Relaxed structures from a DFT study of Si at the coincidence interface of Ir(111) with β-Si3N4(0001)

They can include metastable forms and reference structures, such as a clean host or a free molecule. Learned potentials proposed many of the starting structures, and made any amorphous part.

A periodic cell (Ir124N96Si73), relaxed in r2SCAN with the first 67 atoms held:
293
Lattice="13.5935 0 0 -6.7967 11.7723 0 -0.6622 -0.2067 22.9038" pbc="T T T"
Ir -0.175 1.789 1.442
Ir 5.171 1.795 1.435
Ir 10.735 1.868 1.389
Ir 0.954 4.197 1.37
Ir -2.969 6.338 1.383
Ir -3.002 11.196 1.44
Ir -0.253 11.193 1.434
Ir 9.219 4.051 1.47
Ir 7.773 6.46 1.53
Ir -0.32 6.565 1.455
Ir 2.485 6.605 1.521
Ir 5.256 11.116 1.526
Ir -1.621 4.132 1.635
Ir 3.691 4.161 1.587
Ir 6.486 4.155 1.584
Ir -4.312 8.729 1.578
Ir 1.13 8.877 1.57
Ir 3.842 8.855 1.643
Ir -5.702 11.151 1.582
Ir 2.544 11.29 1.57
Ir 2.469 1.737 1.694
Ir 7.839 1.787 1.68
Ir 5.148 6.513 1.658
Ir 6.515 8.815 1.656
Ir -1.596 8.893 1.679
Si 2.797 -0.15 20.997
N 4.523 0.003 20.964
N 11.264 1.145 21
N 2.027 1.412 20.97
N 6.979 1.462 20.963
Si 5.244 1.575 20.997
N 0.154 5.288 21.009
N 8.917 5.367 21.014
N -2.249 8.92 20.965
N 1.953 9.21 21.017
N 6.962 9.413 21.047
Si -1.275 10.36 20.984
Si -1.239 2.528 21.108
Si 9.57 3.732 21.108
N 4.636 4.958 21.062
Si -1.589 5.54 21.111
Si 5.614 6.447 21.135
Si 2.742 7.613 21.112
Si 5.185 9.518 21.121
N -2.284 3.933 21.216
N 4.514 7.858 21.194
N 8.872 -0.081 22.366
Si 10.645 0.282 22.378
Si 7.887 1.444 22.43
Si 1.595 2.211 22.436
N 4.719 2.359 22.413
N 2.426 3.825 22.381
Si 4.23 4.003 22.446
Si 1.222 5.179 22.379
Si 8.481 6.345 22.387
N 6.786 6.453 22.375
N 2.162 6.594 22.355
N -4.546 8.063 22.375
Si -2.733 8.147 22.429
Si -5.604 9.538 22.435
Si 1.342 10.043 22.408
N -0.333 10.408 22.403
N 4.593 10.528 22.363
N -4.419 10.777 22.409
N -0.151 2.511 22.5
N 9.013 2.805 22.5
N -2.12 6.487 22.5
Ir 11.979 1.032 3.633
Ir 1.071 5.697 3.633
Ir 3.868 0.971 3.731
Ir 6.499 0.973 3.743
Ir 9.277 5.691 3.653
Ir -4.329 10.394 3.736
Ir 1.107 10.447 3.739
Ir -1.624 10.466 3.741
Ir 1.069 0.991 3.792
Ir 9.28 1.037 3.809
Ir -0.261 3.349 3.787
Ir 2.422 3.345 3.825
Ir 5.14 3.346 3.753
Ir 7.905 3.375 3.784
Ir 10.623 3.367 3.817
Ir -1.614 5.701 3.785
Ir 3.77 5.714 3.782
Ir 6.527 5.693 3.792
Ir -2.97 8.037 3.809
Ir -0.251 8.048 3.775
Ir 7.902 8.043 3.779
Ir 2.433 8.077 3.773
Ir 5.164 8.065 3.825
Ir 6.546 10.421 3.795
Ir 3.836 10.458 3.763
Ir 7.905 0.231 5.938
Ir -0.285 0.205 5.992
Ir 2.436 0.216 5.962
Ir 5.165 0.224 5.988
Ir 10.629 0.208 5.992
Ir -1.634 2.552 5.976
Ir 1.078 2.554 6.005
Ir 3.812 2.561 5.965
Ir 6.545 2.572 5.969
Ir 9.253 2.597 6
Ir -3.001 4.949 5.982
Ir -0.246 4.918 5.972
Ir 2.445 4.928 5.972
Ir 5.152 4.908 5.966
Ir 7.88 4.944 5.99
Ir -4.369 7.275 5.954
Ir -1.613 7.264 5.964
Ir 1.117 7.278 5.981
Ir 3.793 7.28 6.014
Ir 6.52 7.269 6.014
Ir -5.702 9.635 5.976
Ir -2.997 9.631 5.96
Ir -0.267 9.635 5.954
Ir 2.451 9.639 5.969
Ir 5.176 9.638 6.023
Ir -1.634 8.829 8.122
Ir -2.986 11.193 8.134
Ir 2.476 11.207 8.149
Ir -0.191 11.258 8.14
Ir 2.462 1.74 8.207
Ir -0.294 1.763 8.186
Ir 5.187 1.796 8.176
Ir 7.908 1.806 8.182
Ir 10.628 1.819 8.226
Ir 1.077 4.128 8.22
Ir 3.799 4.135 8.17
Ir 6.534 4.141 8.187
Ir -1.617 4.166 8.154
Ir 9.26 4.176 8.226
Ir -0.253 6.485 8.154
Ir 5.15 6.465 8.182
Ir -3.071 6.55 8.189
Ir 1.09 8.842 8.15
Ir 3.792 8.836 8.195
Ir -4.37 8.851 8.247
Ir 6.506 8.853 8.23
Ir -5.72 11.229 8.181
Ir 2.41 6.479 8.346
Ir 7.893 6.545 8.27
Ir 5.177 11.176 8.331
Ir -1.487 10.428 10.167
Ir 9.271 1.003 10.32
Ir 2.477 3.305 10.321
Ir -1.706 5.887 10.254
Ir -0.292 8.039 10.298
Ir 5.052 7.972 10.332
Ir 3.933 0.928 10.389
Ir 6.714 0.985 10.433
Ir -0.124 3.058 10.44
Ir 5.212 3.289 10.411
Ir 7.963 3.373 10.42
Ir 10.72 3.451 10.402
Ir 6.526 5.698 10.383
Ir 1.168 10.39 10.361
Ir -4.323 10.527 10.357
Ir 11.823 0.941 10.482
Ir 3.795 5.544 10.481
Ir 9.202 5.828 10.511
Ir 7.804 8.178 10.504
Ir 6.656 10.65 10.547
Ir 0.93 5.572 10.556
Ir -2.953 8.243 10.568
Ir 2.298 7.983 10.668
Ir 3.81 10.327 10.657
Si 1.146 1.109 10.901
N 2.176 9.651 11.968
N 7.036 9.348 12.338
Si 5.196 1.837 12.414
Si 9.397 3.758 12.448
Si 5.265 9.529 12.421
Si -1.402 10.376 12.433
N 4.368 0.197 12.504
N 11.567 1.1 12.517
N 6.832 1.351 12.499
Si -1.165 2.571 12.511
N -2.375 3.87 12.491
N 0.158 5.382 12.51
N 8.999 5.412 12.524
Si -1.564 5.522 12.491
Si 5.795 6.304 12.472
Si 3.239 6.9 12.511
N 4.796 7.821 12.47
N -2.327 8.905 12.488
Si -4.129 11.5 12.5
N 1.709 1.179 12.56
N 4.263 5.399 12.651
Si 1.561 10.215 13.644
N 9.084 0.043 13.687
N -0.229 10.322 13.748
Si 10.866 0.209 13.787
Si 7.97 1.419 13.775
N 2.213 3.889 13.773
N -4.563 7.857 13.826
Si -2.81 8.014 13.845
Si -5.575 9.279 13.817
Si 1.476 2.277 13.865
N 4.721 2.63 13.881
N 8.967 2.87 13.874
Si 3.923 4.181 13.888
Si 1.163 5.319 13.866
Si 8.395 6.242 13.877
N -2.082 6.408 13.902
N 2.243 6.732 13.908
N 4.771 10.355 13.872
N -4.531 10.656 13.943
N -0.225 2.6 13.967
N 6.644 6.317 13.953
N 2.016 9.309 15.142
N 4.533 0.011 15.221
N 4.515 7.845 15.248
Si -1.218 10.324 15.236
N 11.328 1.044 15.28
N 2.018 1.431 15.306
N 7.004 1.446 15.261
Si 5.245 1.656 15.265
Si -1.255 2.501 15.342
Si 9.529 3.736 15.304
N -2.302 3.923 15.298
N 4.494 4.997 15.335
N 0.192 5.381 15.322
N 8.842 5.36 15.328
Si -1.576 5.545 15.327
Si 5.565 6.405 15.332
Si 2.737 7.683 15.266
N -2.255 8.882 15.282
N 7.004 9.282 15.271
Si 5.246 9.469 15.293
Si -4.035 11.586 15.315
Si 1.54 10.155 16.638
N 9.051 0.002 16.67
Si 10.815 0.186 16.705
Si 8.002 1.437 16.693
Si 1.525 2.315 16.732
N 4.757 2.508 16.718
N 9.032 2.882 16.746
N 2.245 3.941 16.731
Si 1.203 5.385 16.734
Si 8.329 6.229 16.743
N 2.221 6.846 16.723
N -4.545 7.852 16.729
Si -2.778 8.039 16.718
Si -5.594 9.282 16.719
N -0.227 10.313 16.672
N 4.75 10.336 16.73
N -4.56 10.731 16.738
N -0.246 2.48 16.77
Si 4.012 4.122 16.754
N -2.053 6.417 16.761
N 6.556 6.403 16.766
N 4.52 0.004 18.118
N 7.014 1.454 18.137
Si 5.241 1.628 18.144
N -2.261 8.89 18.146
N 2.018 9.292 18.11
Si -1.227 10.34 18.119
N 11.324 1.04 18.151
N 2.012 1.443 18.161
Si -1.243 2.49 18.202
Si 9.544 3.742 18.19
N -2.283 3.927 18.218
N 4.531 4.977 18.191
N 0.208 5.393 18.171
N 8.804 5.356 18.177
Si -1.561 5.55 18.2
Si 5.562 6.427 18.208
Si 2.749 7.673 18.171
N 4.514 7.855 18.195
N 6.999 9.31 18.164
Si 5.229 9.477 18.184
Si -4.045 11.591 18.159
N 9.052 -0.001 19.613
Si 10.816 0.192 19.587
Si 8.013 1.445 19.572
Si 1.52 2.321 19.588
N -0.251 2.482 19.642
N 4.749 2.495 19.581
N 9.041 2.895 19.635
N 2.255 3.944 19.646
Si 4.037 4.118 19.626
Si 1.202 5.379 19.599
Si 8.321 6.229 19.605
N -2.046 6.414 19.64
N 6.562 6.43 19.635
N 2.25 6.808 19.607
N -4.557 7.858 19.636
Si -2.783 8.032 19.578
Si -5.606 9.309 19.608
Si 1.524 10.141 19.566
N -0.235 10.33 19.556
N 4.728 10.343 19.615
N -4.553 10.733 19.586

A periodic cell (Ir124N96Si73), relaxed in r2SCAN with the first 67 atoms held:
293
Lattice="13.5935 0 0 -6.7967 11.7723 0 -0.6622 -0.2067 22.9038" pbc="T T T"
Ir -0.175 1.789 1.442
Ir 5.171 1.795 1.435
Ir 10.735 1.868 1.389
Ir 0.954 4.197 1.37
Ir -2.969 6.338 1.383
Ir -3.002 11.196 1.44
Ir -0.253 11.193 1.434
Ir 9.219 4.051 1.47
Ir 7.773 6.46 1.53
Ir -0.32 6.565 1.455
Ir 2.485 6.605 1.521
Ir 5.256 11.116 1.526
Ir -1.621 4.132 1.635
Ir 3.691 4.161 1.587
Ir 6.486 4.155 1.584
Ir -4.312 8.729 1.578
Ir 1.13 8.877 1.57
Ir 3.842 8.855 1.643
Ir -5.702 11.151 1.582
Ir 2.544 11.29 1.57
Ir 2.469 1.737 1.694
Ir 7.839 1.787 1.68
Ir 5.148 6.513 1.658
Ir 6.515 8.815 1.656
Ir -1.596 8.893 1.679
Si 2.797 -0.15 20.997
N 4.523 0.003 20.964
N 11.264 1.145 21
N 2.027 1.412 20.97
N 6.979 1.462 20.963
Si 5.244 1.575 20.997
N 0.154 5.288 21.009
N 8.917 5.367 21.014
N -2.249 8.92 20.965
N 1.953 9.21 21.017
N 6.962 9.413 21.047
Si -1.275 10.36 20.984
Si -1.239 2.528 21.108
Si 9.57 3.732 21.108
N 4.636 4.958 21.062
Si -1.589 5.54 21.111
Si 5.614 6.447 21.135
Si 2.742 7.613 21.112
Si 5.185 9.518 21.121
N -2.284 3.933 21.216
N 4.514 7.858 21.194
N 8.872 -0.081 22.366
Si 10.645 0.282 22.378
Si 7.887 1.444 22.43
Si 1.595 2.211 22.436
N 4.719 2.359 22.413
N 2.426 3.825 22.381
Si 4.23 4.003 22.446
Si 1.222 5.179 22.379
Si 8.481 6.345 22.387
N 6.786 6.453 22.375
N 2.162 6.594 22.355
N -4.546 8.063 22.375
Si -2.733 8.147 22.429
Si -5.604 9.538 22.435
Si 1.342 10.043 22.408
N -0.333 10.408 22.403
N 4.593 10.528 22.363
N -4.419 10.777 22.409
N -0.151 2.511 22.5
N 9.013 2.805 22.5
N -2.12 6.487 22.5
Ir 11.981 1.029 3.635
Ir 1.071 5.692 3.631
Ir 9.272 5.692 3.644
Ir 3.867 0.972 3.735
Ir 6.498 0.97 3.742
Ir 5.148 3.343 3.74
Ir 1.109 10.445 3.74
Ir -1.623 10.464 3.74
Ir 1.069 0.996 3.798
Ir 9.28 1.035 3.808
Ir -0.257 3.341 3.786
Ir 2.431 3.343 3.833
Ir 7.906 3.37 3.785
Ir 10.62 3.364 3.809
Ir -1.619 5.695 3.789
Ir 3.771 5.712 3.778
Ir 6.524 5.687 3.796
Ir -2.974 8.036 3.807
Ir 7.905 8.035 3.772
Ir -0.249 8.05 3.771
Ir 2.436 8.076 3.77
Ir 5.168 8.067 3.826
Ir -4.334 10.401 3.756
Ir 6.549 10.425 3.806
Ir 3.84 10.456 3.766
Ir 7.91 0.227 5.939
Ir -0.265 4.934 5.939
Ir 5.163 4.91 5.948
Ir -0.277 0.214 6.017
Ir 2.445 0.204 5.958
Ir 5.167 0.217 5.988
Ir 10.636 0.207 5.984
Ir -1.621 2.553 5.975
Ir 1.088 2.563 6.018
Ir 3.819 2.558 5.975
Ir 6.548 2.566 5.967
Ir 9.265 2.591 6.009
Ir -3.002 4.944 5.982
Ir 2.447 4.931 5.976
Ir 7.887 4.94 5.989
Ir -4.365 7.27 5.958
Ir -1.614 7.265 5.957
Ir 1.123 7.274 5.975
Ir 3.796 7.278 6.011
Ir 6.526 7.271 6.023
Ir -5.698 9.632 5.992
Ir -2.991 9.624 5.956
Ir -0.264 9.632 5.953
Ir 2.458 9.641 5.969
Ir 5.185 9.634 6.03
Ir -1.611 4.154 8.148
Ir -0.257 6.491 8.14
Ir -1.63 8.823 8.122
Ir 1.096 8.836 8.14
Ir -2.985 11.177 8.135
Ir -0.185 11.25 8.141
Ir 2.487 1.77 8.226
Ir 5.194 1.779 8.177
Ir 7.921 1.794 8.187
Ir 10.656 1.797 8.22
Ir 1.083 4.149 8.202
Ir 3.811 4.136 8.165
Ir 6.529 4.133 8.174
Ir 9.257 4.164 8.219
Ir -3.052 6.537 8.2
Ir 5.153 6.46 8.183
Ir -4.35 8.834 8.237
Ir 3.795 8.83 8.195
Ir 6.519 8.846 8.235
Ir -5.705 11.232 8.22
Ir 2.483 11.201 8.15
Ir -0.252 1.762 8.272
Ir 7.897 6.523 8.265
Ir 5.182 11.175 8.331
Ir 2.419 6.476 8.354
Si 2.378 3.413 10.184
Ir -1.685 5.821 10.25
Ir -1.476 10.402 10.175
Ir 9.306 0.99 10.325
Ir -0.293 8.032 10.29
Ir 5.055 7.966 10.336
Ir 1.171 10.375 10.35
Ir -4.349 10.482 10.347
Ir 3.991 0.881 10.398
Ir 6.729 0.972 10.446
Ir 5.237 3.248 10.407
Ir -0.294 3.311 10.394
Ir 7.934 3.358 10.42
Ir 10.663 3.421 10.423
Ir 6.51 5.669 10.38
Ir 11.916 0.944 10.492
Ir 1.272 1.222 10.527
Ir 3.729 5.445 10.514
Ir 9.198 5.811 10.506
Ir 7.84 8.116 10.504
Ir 6.578 10.428 10.499
Ir 0.948 5.646 10.584
Ir -2.948 8.216 10.584
Ir 2.309 7.988 10.67
Ir 3.793 10.351 10.67
N 2.171 9.652 11.968
Si 5.177 1.82 12.425
N 7.011 9.3 12.358
Si 5.245 9.507 12.441
Si -1.437 10.376 12.444
N 4.326 0.187 12.491
N 11.584 1.088 12.512
N 1.706 1.242 12.529
N 6.811 1.321 12.512
Si -1.177 2.58 12.502
Si 9.366 3.753 12.454
N -2.408 3.866 12.513
N 0.143 5.435 12.531
N 8.977 5.409 12.523
Si -1.58 5.522 12.502
Si 5.781 6.287 12.468
Si 3.221 6.883 12.51
N 4.775 7.803 12.469
N -2.35 8.897 12.492
Si -4.211 11.552 12.456
N 4.249 5.382 12.651
Si 1.548 10.214 13.644
N 9.077 0.041 13.686
N -0.245 10.316 13.747
Si 10.864 0.206 13.783
Si 7.955 1.41 13.782
Si 1.468 2.302 13.84
N 2.198 3.912 13.783
N -4.577 7.858 13.835
Si -5.588 9.283 13.816
N 4.709 2.629 13.886
N 8.943 2.867 13.879
Si 3.909 4.18 13.898
Si 1.152 5.335 13.88
Si 8.38 6.243 13.877
N -2.105 6.406 13.91
N 2.238 6.739 13.914
Si -2.828 8.012 13.854
N 4.759 10.349 13.878
N -4.573 10.682 13.912
N -0.237 2.621 13.954
N 6.629 6.311 13.95
N 2.007 9.311 15.143
N 4.518 0.011 15.213
Si -1.231 10.326 15.237
N 11.323 1.045 15.274
N 2.002 1.443 15.289
N 6.991 1.439 15.268
Si 5.231 1.654 15.269
Si -1.263 2.505 15.333
Si 9.516 3.736 15.305
N -2.316 3.924 15.301
N 4.486 4.998 15.34
N 0.178 5.39 15.332
N 8.83 5.36 15.328
Si -1.59 5.546 15.333
Si 5.556 6.405 15.334
Si 2.733 7.688 15.27
N 4.51 7.847 15.252
N -2.27 8.885 15.285
N 6.996 9.282 15.274
Si 5.242 9.468 15.3
Si -4.057 11.596 15.29
Si 1.532 10.157 16.638
N 9.045 0.004 16.67
Si 10.81 0.188 16.703
Si 7.994 1.436 16.696
Si 1.516 2.317 16.721
N 4.748 2.508 16.721
N 9.024 2.882 16.748
N 2.238 3.944 16.734
Si 1.196 5.388 16.738
Si 8.322 6.231 16.743
N 2.216 6.849 16.726
N -4.553 7.854 16.733
Si -2.787 8.041 16.722
Si -5.6 9.286 16.717
N -0.235 10.314 16.671
N 4.744 10.338 16.733
N -4.569 10.737 16.723
N -0.254 2.484 16.763
Si 4.004 4.123 16.759
N -2.063 6.419 16.767
N 6.55 6.404 16.767
N 4.516 0.005 18.116
N 11.32 1.042 18.149
N 7.009 1.454 18.14
Si 5.235 1.628 18.146
N -2.266 8.892 18.148
N 2.013 9.294 18.109
Si -1.232 10.341 18.12
Si -4.051 11.593 18.149
N 2.006 1.445 18.153
Si -1.246 2.491 18.198
Si 9.54 3.743 18.19
N -2.288 3.928 18.219
N 4.527 4.979 18.194
N 0.203 5.396 18.175
N 8.8 5.356 18.177
Si -1.566 5.551 18.202
Si 5.558 6.428 18.209
Si 2.746 7.675 18.172
N 4.51 7.858 18.198
N 6.996 9.313 18.164
Si 5.226 9.479 18.186
N 9.05 0 19.614
Si 10.815 0.194 19.586
Si 8.011 1.446 19.572
Si 1.519 2.319 19.585
N -0.253 2.481 19.64
N 4.746 2.496 19.583
N 9.039 2.896 19.636
N 2.253 3.944 19.647
Si 4.035 4.118 19.627
Si 1.201 5.379 19.6
Si 8.319 6.23 19.605
N -2.05 6.415 19.643
N 6.56 6.431 19.635
N 2.248 6.808 19.608
N -4.56 7.859 19.637
Si -2.786 8.033 19.58
Si -5.607 9.311 19.606
Si 1.522 10.142 19.566
N -0.237 10.331 19.555
N 4.727 10.345 19.617
N -4.554 10.736 19.582

A periodic cell (Ir124N96Si73), relaxed in r2SCAN with the first 67 atoms held:
293
Lattice="13.5935 0 0 -6.7967 11.7723 0 -0.6622 -0.2067 22.9038" pbc="T T T"
Ir -0.175 1.789 1.442
Ir 5.171 1.795 1.435
Ir 10.735 1.868 1.389
Ir 0.954 4.197 1.37
Ir -2.969 6.338 1.383
Ir -3.002 11.196 1.44
Ir -0.253 11.193 1.434
Ir 9.219 4.051 1.47
Ir 7.773 6.46 1.53
Ir -0.32 6.565 1.455
Ir 2.485 6.605 1.521
Ir 5.256 11.116 1.526
Ir -1.621 4.132 1.635
Ir 3.691 4.161 1.587
Ir 6.486 4.155 1.584
Ir -4.312 8.729 1.578
Ir 1.13 8.877 1.57
Ir 3.842 8.855 1.643
Ir -5.702 11.151 1.582
Ir 2.544 11.29 1.57
Ir 2.469 1.737 1.694
Ir 7.839 1.787 1.68
Ir 5.148 6.513 1.658
Ir 6.515 8.815 1.656
Ir -1.596 8.893 1.679
Si 2.797 -0.15 20.997
N 4.523 0.003 20.964
N 11.264 1.145 21
N 2.027 1.412 20.97
N 6.979 1.462 20.963
Si 5.244 1.575 20.997
N 0.154 5.288 21.009
N 8.917 5.367 21.014
N -2.249 8.92 20.965
N 1.953 9.21 21.017
N 6.962 9.413 21.047
Si -1.275 10.36 20.984
Si -1.239 2.528 21.108
Si 9.57 3.732 21.108
N 4.636 4.958 21.062
Si -1.589 5.54 21.111
Si 5.614 6.447 21.135
Si 2.742 7.613 21.112
Si 5.185 9.518 21.121
N -2.284 3.933 21.216
N 4.514 7.858 21.194
N 8.872 -0.081 22.366
Si 10.645 0.282 22.378
Si 7.887 1.444 22.43
Si 1.595 2.211 22.436
N 4.719 2.359 22.413
N 2.426 3.825 22.381
Si 4.23 4.003 22.446
Si 1.222 5.179 22.379
Si 8.481 6.345 22.387
N 6.786 6.453 22.375
N 2.162 6.594 22.355
N -4.546 8.063 22.375
Si -2.733 8.147 22.429
Si -5.604 9.538 22.435
Si 1.342 10.043 22.408
N -0.333 10.408 22.403
N 4.593 10.528 22.363
N -4.419 10.777 22.409
N -0.151 2.511 22.5
N 9.013 2.805 22.5
N -2.12 6.487 22.5
Ir 11.979 1.028 3.633
Ir 1.072 5.688 3.631
Ir 9.273 5.69 3.645
Ir 3.86 0.97 3.742
Ir 6.496 0.97 3.74
Ir -4.334 10.394 3.745
Ir 1.105 10.449 3.735
Ir -1.625 10.466 3.74
Ir 1.07 0.988 3.799
Ir 9.275 1.038 3.809
Ir -0.268 3.344 3.801
Ir 2.427 3.336 3.835
Ir 5.149 3.342 3.754
Ir 7.904 3.374 3.78
Ir 10.616 3.369 3.803
Ir -1.616 5.703 3.783
Ir 3.772 5.707 3.778
Ir 6.524 5.691 3.787
Ir -2.972 8.037 3.812
Ir -0.253 8.049 3.773
Ir 7.906 8.033 3.77
Ir 2.434 8.071 3.77
Ir 5.168 8.064 3.823
Ir 6.548 10.422 3.804
Ir 3.84 10.462 3.762
Ir 7.905 0.231 5.94
Ir 6.528 2.578 5.944
Ir 2.452 9.616 5.93
Ir -0.29 0.205 6.019
Ir 2.432 0.215 5.98
Ir 5.17 0.217 5.994
Ir 10.623 0.21 5.989
Ir -1.621 2.553 5.956
Ir 1.072 2.556 6.019
Ir 3.809 2.557 5.983
Ir 9.258 2.599 5.997
Ir -2.992 4.942 5.981
Ir -0.247 4.923 5.972
Ir 2.447 4.93 5.97
Ir 5.147 4.91 5.97
Ir 7.881 4.944 5.983
Ir -4.365 7.272 5.955
Ir -1.611 7.265 5.961
Ir 1.12 7.269 5.973
Ir 3.796 7.276 6.011
Ir 6.523 7.271 6.018
Ir -5.701 9.63 5.983
Ir -2.995 9.63 5.958
Ir -0.263 9.638 5.954
Ir 5.172 9.634 6.023
Ir -0.254 6.494 8.139
Ir -1.627 8.837 8.126
Ir 1.096 8.84 8.134
Ir -2.983 11.191 8.139
Ir 2.468 11.195 8.141
Ir 2.467 1.762 8.233
Ir 5.191 1.792 8.167
Ir 7.904 1.818 8.176
Ir 10.622 1.807 8.213
Ir -1.609 4.15 8.159
Ir 1.086 4.149 8.204
Ir 3.798 4.136 8.185
Ir 6.535 4.133 8.171
Ir 9.261 4.173 8.219
Ir -3.05 6.548 8.196
Ir 5.151 6.465 8.186
Ir -4.354 8.839 8.235
Ir 3.786 8.832 8.189
Ir 6.508 8.858 8.23
Ir -5.727 11.23 8.231
Ir -0.183 11.27 8.161
Ir -0.292 1.763 8.251
Ir 2.417 6.485 8.346
Ir 7.899 6.533 8.259
Ir 5.157 11.185 8.342
Si 9.294 0.896 10.143
Ir -1.479 10.432 10.178
Ir 2.446 3.339 10.334
Ir -1.675 5.84 10.253
Ir -0.289 8.034 10.291
Ir 5.074 7.975 10.333
Ir 1.17 10.338 10.341
Ir -4.347 10.459 10.349
Ir 3.94 0.919 10.396
Ir -0.258 3.244 10.412
Ir 5.248 3.264 10.405
Ir 7.956 3.425 10.41
Ir 10.66 3.479 10.409
Ir 6.533 5.678 10.389
Ir 11.69 0.932 10.517
Ir 6.91 0.964 10.505
Ir 1.19 1.053 10.498
Ir 3.818 5.535 10.484
Ir 9.211 5.83 10.511
Ir 7.83 8.138 10.499
Ir 6.555 10.457 10.502
Ir 0.962 5.606 10.568
Ir -2.934 8.229 10.582
Ir 2.309 7.957 10.667
Ir 3.776 10.287 10.683
N 2.158 9.623 11.976
Si 5.198 1.835 12.411
N 7.017 9.315 12.361
Si -1.422 10.39 12.441
N 4.343 0.203 12.488
N 11.557 1.095 12.538
N 1.711 1.242 12.497
N 6.833 1.334 12.525
Si -1.181 2.568 12.493
Si 9.376 3.776 12.463
N -2.397 3.873 12.502
N 0.158 5.409 12.519
N 8.999 5.433 12.535
Si -1.566 5.523 12.501
Si 5.801 6.301 12.475
Si 3.241 6.889 12.516
N 4.794 7.812 12.472
N -2.331 8.906 12.489
Si 5.251 9.517 12.453
Si -4.188 11.556 12.454
N 4.269 5.394 12.649
N 9.077 0.036 13.698
Si 1.549 10.211 13.65
Si 10.854 0.207 13.804
Si 7.97 1.415 13.8
Si 1.467 2.297 13.82
N 2.212 3.908 13.769
N -4.564 7.872 13.838
Si -2.813 8.02 13.85
Si -5.579 9.294 13.816
N -0.24 10.327 13.751
N -0.236 2.613 13.948
N 4.728 2.634 13.879
N 8.954 2.875 13.882
Si 3.923 4.181 13.888
Si 1.164 5.332 13.873
Si 8.395 6.257 13.886
N -2.085 6.415 13.906
N 2.248 6.738 13.913
N 4.761 10.354 13.89
N -4.562 10.693 13.908
N 6.644 6.321 13.958
N 2.008 9.309 15.147
N 4.525 0.018 15.213
Si -1.225 10.332 15.239
N 11.324 1.049 15.288
N 2.007 1.447 15.276
N 6.999 1.444 15.276
Si 5.239 1.66 15.266
Si -1.257 2.506 15.331
Si 9.526 3.742 15.309
N -2.307 3.928 15.299
N 4.494 4.999 15.336
N 0.189 5.389 15.326
N 8.842 5.367 15.333
Si -1.579 5.55 15.33
Si 5.564 6.407 15.336
Si 2.738 7.687 15.272
N 4.516 7.849 15.255
N -2.261 8.89 15.285
N 7.004 9.289 15.274
Si 5.248 9.471 15.306
Si -4.049 11.602 15.289
Si 1.536 10.158 16.642
N 9.049 0.005 16.678
Si 10.814 0.189 16.712
Si 8 1.439 16.703
Si 1.521 2.319 16.713
N 4.753 2.511 16.719
N 2.244 3.946 16.727
Si 1.202 5.389 16.735
Si 8.328 6.234 16.748
N 2.222 6.848 16.726
N -4.547 7.858 16.735
Si -2.781 8.044 16.72
Si -5.594 9.29 16.718
N -0.231 10.318 16.674
N 4.748 10.339 16.738
N -4.563 10.741 16.721
N -0.249 2.485 16.761
N 9.03 2.885 16.75
Si 4.009 4.126 16.754
N -2.055 6.422 16.764
N 6.555 6.405 16.77
N 4.519 0.007 18.116
N 2.009 1.447 18.148
N 7.012 1.457 18.143
Si 5.239 1.63 18.145
N -2.263 8.894 18.148
N 2.016 9.293 18.111
Si -1.229 10.343 18.121
Si -4.047 11.596 18.148
N 11.324 1.044 18.155
Si -1.241 2.493 18.198
Si 9.544 3.745 18.192
N -2.284 3.93 18.218
N 4.53 4.979 18.192
N 0.207 5.396 18.172
N 8.805 5.358 18.18
Si -1.562 5.553 18.2
Si 5.561 6.428 18.21
Si 2.749 7.675 18.173
N 4.513 7.858 18.199
N 7 9.315 18.164
Si 5.23 9.479 18.188
N 9.052 0 19.616
Si 10.816 0.194 19.588
Si 8.013 1.446 19.574
Si 1.521 2.319 19.583
N -0.251 2.482 19.64
N 4.747 2.496 19.582
N 9.041 2.896 19.637
N 2.255 3.944 19.645
Si 4.036 4.119 19.625
Si 1.203 5.379 19.599
Si 8.321 6.231 19.607
N -2.047 6.416 19.641
N 6.562 6.431 19.637
N 2.25 6.808 19.608
N -4.558 7.859 19.639
Si -2.784 8.034 19.579
Si -5.605 9.312 19.607
Si 1.524 10.143 19.567
N -0.235 10.332 19.557
N 4.728 10.345 19.618
N -4.553 10.737 19.581
